Relaxed structures: Fm-3m KI(110) on P3221 SiO2(01-11)

2 cells of KI(110) on 2 of SiO2(01-11), with [1-10] along [2-1-10]; the film is strained by −1.7% and −2.5% in the plane and +1.6% along its normal. The learned potential PET-MAD placed the film on the substrate, for up to three pairs of terminations. DFT then relaxed up to 6 Å on each side of the interface, with the rest of the substrate held and the rest of the film rigid, and the same atoms of each slab alone.

The interface (16 I, 16 K, 72 O and 36 Si atoms), relaxed in r2SCAN+rVV10:
140
Lattice="4.874 0 0 0 13.6808 0 0 0 51.84" pbc="T T F"
O 3.545 5.478 6.618
O 1.108 12.318 6.618
O 1.809 3.472 7.417
O 4.245 10.313 7.417
Si 2.731 4.816 7.732
Si 0.294 11.656 7.732
O 4.761 1.616 7.882
O 2.324 8.456 7.882
Si 1.31 2.265 8.302
Si 3.747 9.106 8.302
O 2.303 0.99 8.43
O 4.74 7.83 8.43
O 1.646 5.864 8.521
O 4.083 12.705 8.521
Si 3.807 0.562 8.587
Si 1.37 7.403 8.587
O 3.58 4.306 9.09
O 1.143 11.146 9.09
O 1.1 2.708 9.863
O 3.537 9.549 9.863
O 4.152 0.84 10.533
O 1.715 7.68 10.533
Si 3.594 4.703 10.621
Si 1.157 11.543 10.621
O 4.586 5.973 10.905
O 2.149 12.813 10.905
Si 0.173 2.236 11.055
Si 2.61 9.077 11.055
O 2.179 5.136 11.256
O 4.616 11.976 11.256
O 4.017 3.386 11.484
Si 1.16 6.329 11.475
O 1.58 10.226 11.484
Si 3.597 13.17 11.475
O 1.107 1.922 12.31
O 3.544 8.762 12.31
O 1.107 6.646 13.051
O 3.544 13.487 13.051
Si 1.132 2.183 13.906
Si 3.569 9.024 13.906
O 4.112 5.115 14.054
O 1.675 11.955 14.054
O 2.092 3.444 14.226
O 4.529 10.285 14.226
Si 0.173 6.402 14.341
Si 2.61 13.242 14.341
O 4.529 2.519 14.456
O 2.092 9.36 14.456
O 1.675 0.849 14.629
O 4.112 7.689 14.629
Si 3.569 3.78 14.777
Si 1.132 10.621 14.777
O 1.107 6.158 15.632
O 3.544 12.998 15.632
O 3.544 4.042 16.372
O 1.107 10.882 16.372
Si 1.132 6.419 17.227
Si 3.569 13.259 17.227
O 1.675 2.51 17.376
O 4.112 9.351 17.376
O 4.529 0.84 17.548
O 2.092 7.68 17.548
Si 2.61 3.797 17.663
Si 0.173 10.638 17.663
O 4.529 6.755 17.778
O 2.092 13.595 17.778
O 1.675 5.085 17.95
O 4.112 11.925 17.95
Si 1.132 1.176 18.098
Si 3.569 8.016 18.098
O 3.544 3.553 18.953
O 1.107 10.393 18.953
O 1.107 1.437 19.694
O 3.544 8.277 19.694
Si 3.566 3.809 20.554
Si 1.149 10.653 20.554
O 1.644 6.726 20.697
O 4.139 13.57 20.779
O 4.526 5.057 20.911
O 2.121 11.897 20.908
Si 0.188 1.194 20.99
Si 2.591 8.005 20.96
O 2.088 4.137 21.108
O 4.551 10.979 21.121
O 4.112 2.471 21.282
O 1.686 9.309 21.278
Si 1.13 5.396 21.468
Si 3.591 12.228 21.497
O 1.201 1.004 22.234
O 3.549 7.716 22.222
O 1.148 5.655 23.057
O 3.579 12.454 23.091
Si 1.244 1.25 23.816
Si 3.66 8.054 23.781
O 4.627 9.347 23.958
O 2.179 2.536 24.17
O 4.172 4.251 24.242
O 1.676 11.085 24.237
O 4.627 1.6 24.355
O 2.213 8.454 24.399
Si 0.378 5.497 24.494
Si 2.766 12.313 24.503
O 4.232 6.808 24.597
Si 1.165 9.649 24.644
O 1.768 13.639 24.588
Si 3.658 2.834 24.704
O 1.198 5.348 25.802
O 3.54 12.15 25.837
K 3.206 6.265 27
K 0.698 13.026 26.965
I 0.694 9.395 27.104
I 3.615 2.642 27.229
K 1.609 3.125 30.09
I 1.771 6.535 30.192
K 1.908 9.971 30.246
I 1.831 13.382 30.213
I 4.236 3.117 32.662
K 4.236 6.537 32.662
I 4.236 9.957 32.662
K 4.236 13.377 32.662
K 1.799 3.117 35.18
I 1.799 6.537 35.18
K 1.799 9.957 35.18
I 1.799 13.377 35.18
I 4.236 3.117 37.698
K 4.236 6.537 37.698
I 4.236 9.957 37.698
K 4.236 13.377 37.698
K 1.799 3.117 40.216
I 1.799 6.537 40.216
K 1.799 9.957 40.216
I 1.799 13.377 40.216
I 4.233 3.119 42.721
I 4.233 9.96 42.721
K 4.241 6.538 42.766
K 4.241 13.378 42.766
K 1.795 3.113 45.124
K 1.795 9.954 45.124
I 1.807 6.536 45.242
I 1.807 13.377 45.242

The strained slab of Fm-3m KI(110) alone (16 I and 16 K atoms), relaxed in r2SCAN+rVV10:
32
Lattice="4.874 0 0 0 13.6808 0 0 0 30.72" pbc="T T F"
I 4.24 3.126 6.559
I 4.237 9.965 6.567
K 4.236 6.544 6.668
K 4.241 13.381 6.669
K 1.801 3.123 9.03
K 1.798 9.964 9.037
I 1.796 6.544 9.078
I 1.801 13.385 9.078
I 4.235 3.128 11.581
K 4.235 6.548 11.581
I 4.235 9.969 11.581
K 4.235 13.389 11.581
K 1.798 3.128 14.099
I 1.798 6.548 14.099
K 1.798 9.969 14.099
I 1.798 13.389 14.099
I 4.235 3.128 16.617
K 4.235 6.548 16.617
I 4.235 9.969 16.617
K 4.235 13.389 16.617
K 1.798 3.128 19.135
I 1.798 6.548 19.135
K 1.798 9.969 19.135
I 1.798 13.389 19.135
I 4.232 3.131 21.64
I 4.232 9.971 21.64
K 4.24 6.549 21.684
K 4.24 13.389 21.684
K 1.794 3.124 24.043
K 1.794 9.965 24.043
I 1.806 6.548 24.161
I 1.806 13.388 24.161
